Relaxed structures from a DFT study of RuO4 adsorbed on bare C54-TiSi2(001)

They can include metastable forms and reference structures, such as a clean host or a free molecule. Learned potentials proposed many of the starting structures, and made any amorphous part.

A slab (64 Si and 32 Ti atoms), relaxed in r2SCAN+rVV10 with the first 48 atoms held:
96
Lattice="12.5473 0 0 -1.763 12.492 0 0 0 23" pbc="T T F"
Si 4.962 0.254 5
Ti 2.242 0.781 5
Si 12.07 1.307 5
Si 9.447 1.816 5
Ti 6.727 2.342 5
Si 4.008 2.869 5
Si 1.384 3.377 5
Ti 11.212 3.904 5
Si 8.493 4.43 5
Si 5.869 4.939 5
Ti 3.15 5.465 5
Si 0.43 5.992 5
Si 10.354 6.5 5
Ti 7.635 7.027 5
Si 4.915 7.553 5
Si 2.292 8.062 5
Ti -0.428 8.588 5
Si 9.4 9.115 5
Si 6.776 9.623 5
Ti 4.057 10.15 5
Si 1.337 10.676 5
Si -1.286 11.184 5
Ti 8.542 11.711 5
Si 5.822 12.238 5
Ti 0 0 7.127
Si 9.828 0.527 7.127
Si 7.204 1.035 7.127
Ti 4.485 1.562 7.127
Si 1.765 2.088 7.127
Si 11.689 2.596 7.127
Ti 8.97 3.123 7.127
Si 6.25 3.65 7.127
Si 3.627 4.158 7.127
Ti 0.907 4.684 7.127
Si 10.735 5.211 7.127
Si 8.112 5.719 7.127
Ti 5.392 6.246 7.127
Si 2.673 6.773 7.127
Si 0.049 7.281 7.127
Ti 9.877 7.808 7.127
Si 7.157 8.334 7.127
Si 4.534 8.842 7.127
Ti 1.815 9.369 7.127
Si -0.905 9.896 7.127
Si 9.019 10.404 7.127
Ti 6.299 10.931 7.127
Si 3.58 11.457 7.127
Si 0.956 11.965 7.127
Si 5.363 2.639 9.246
Si 9.106 6.673 9.245
Si 6.189 7.361 9.224
Si 5.364 9.9 9.241
Ti 0.03 10.944 9.233
Si 7.222 11.941 9.249
Ti 6.258 0.004 9.281
Si 3.558 0.547 9.264
Si 0.94 0.992 9.278
Ti 10.774 1.528 9.252
Si 8.041 2.111 9.252
Ti 2.689 3.146 9.316
Si -0.051 3.603 9.271
Si 9.952 4.07 9.294
Ti 7.166 4.695 9.319
Si 1.88 5.745 9.286
Ti 3.562 7.845 9.261
Si 0.852 8.394 9.294
Si 10.787 8.872 9.289
Ti 8.098 9.346 9.346
Si 2.759 10.38 9.286
Si 9.811 11.484 9.275
Si 4.41 5.303 9.366
Ti -0.85 6.214 9.441
Si 7.561 6.831 11.078
Si 0.966 4.613 11.239
Si 5.728 1.482 11.347
Ti 4.877 3.927 11.348
Si 4.974 11.046 11.335
Ti 8.311 0.735 11.353
Si 3.21 1.718 11.363
Ti 0.367 2.147 11.4
Si 7.62 3.242 11.358
Ti 9.477 5.266 11.409
Ti 1.41 7.129 11.423
Ti 5.873 8.666 11.422
Si 0.608 9.783 11.445
Ti 10.387 10.331 11.408
Si 7.541 10.846 11.4
Ti 2.403 11.755 11.382
Si -0.218 12.188 11.439
Si 10.921 0.353 11.544
Si 10.155 2.646 11.518
Si 11.402 7.991 11.477
Si 3.187 9.14 11.456
Si 4.069 6.757 11.577
Si 8.462 8.814 12.059
Si -0.771 5.878 12.298

A slab (64 Si and 32 Ti atoms), relaxed in vdW-DF2 with the first 48 atoms held:
96
Lattice="12.8861 0 0 -1.8106 12.8293 0 0 0 23.621" pbc="T T F"
Si 5.096 0.261 5.135
Ti 2.303 0.802 5.135
Si 12.396 1.342 5.135
Si 9.702 1.865 5.135
Ti 6.909 2.405 5.135
Si 4.116 2.946 5.135
Si 1.421 3.468 5.135
Ti 11.515 4.009 5.135
Si 8.722 4.55 5.135
Si 6.028 5.072 5.135
Ti 3.235 5.613 5.135
Si 0.442 6.154 5.135
Si 10.634 6.676 5.135
Ti 7.841 7.217 5.135
Si 5.048 7.757 5.135
Si 2.354 8.28 5.135
Ti -0.44 8.82 5.135
Si 9.654 9.361 5.135
Si 6.959 9.883 5.135
Ti 4.166 10.424 5.135
Si 1.373 10.964 5.135
Si -1.321 11.486 5.135
Ti 8.773 12.027 5.135
Si 5.979 12.568 5.135
Ti 0 0 7.319
Si 10.093 0.541 7.319
Si 7.399 1.063 7.319
Ti 4.606 1.604 7.319
Si 1.813 2.144 7.319
Si 12.005 2.666 7.319
Ti 9.212 3.207 7.319
Si 6.419 3.749 7.319
Si 3.725 4.27 7.319
Ti 0.931 4.811 7.319
Si 11.025 5.352 7.319
Si 8.331 5.873 7.319
Ti 5.538 6.415 7.319
Si 2.745 6.956 7.319
Si 0.05 7.478 7.319
Ti 10.144 8.019 7.319
Si 7.35 8.559 7.319
Si 4.656 9.081 7.319
Ti 1.864 9.622 7.319
Si -0.929 10.163 7.319
Si 9.262 10.685 7.319
Ti 6.469 11.226 7.319
Si 3.677 11.766 7.319
Si 0.982 12.288 7.319
Si 0.855 1.103 9.438
Si 3.743 0.516 9.478
Ti 11.06 1.574 9.545
Si 8.28 2.187 9.473
Si 5.455 2.645 9.548
Ti 2.752 3.184 9.536
Si -0.059 3.842 9.466
Si 10.178 4.174 9.511
Ti 7.359 4.823 9.504
Si 4.651 5.411 9.54
Si 1.887 5.816 9.479
Si 9.347 6.917 9.506
Si 6.394 7.493 9.478
Si 1.025 8.518 9.454
Si 10.971 9.155 9.483
Si 5.516 10.178 9.465
Si 10.039 11.796 9.525
Ti 6.439 0.009 9.551
Ti -0.895 6.42 9.598
Ti 3.695 8.025 9.556
Ti 8.293 9.595 9.623
Si 2.751 10.646 9.554
Ti -0.018 11.322 9.588
Si 7.496 12.225 9.577
Si 7.853 7.086 11.376
Si -0.404 8.873 11.382
Ti 8.491 0.778 11.543
Si 2.381 0.987 11.451
Ti 0.327 2.524 11.534
Si 7.754 3.35 11.61
Ti 5.087 4.044 11.633
Si 2.438 4.692 11.624
Ti 9.815 5.462 11.622
Ti 1.522 7.181 11.594
Ti 5.944 8.84 11.621
Si 5.029 11.227 11.61
Si 12.707 0.062 11.71
Si 5.822 1.536 11.727
Si 10.238 2.826 11.713
Si 4.417 6.581 11.701
Si 2.974 9.502 11.73
Ti 10.524 10.444 11.657
Ti 2.414 12.069 11.68
Si -0.019 5.014 11.831
Si 7.496 11.169 11.936
Si 0.05 11.24 12.324
Si 11.801 6.91 12.604
Si 8.437 9.149 12.6
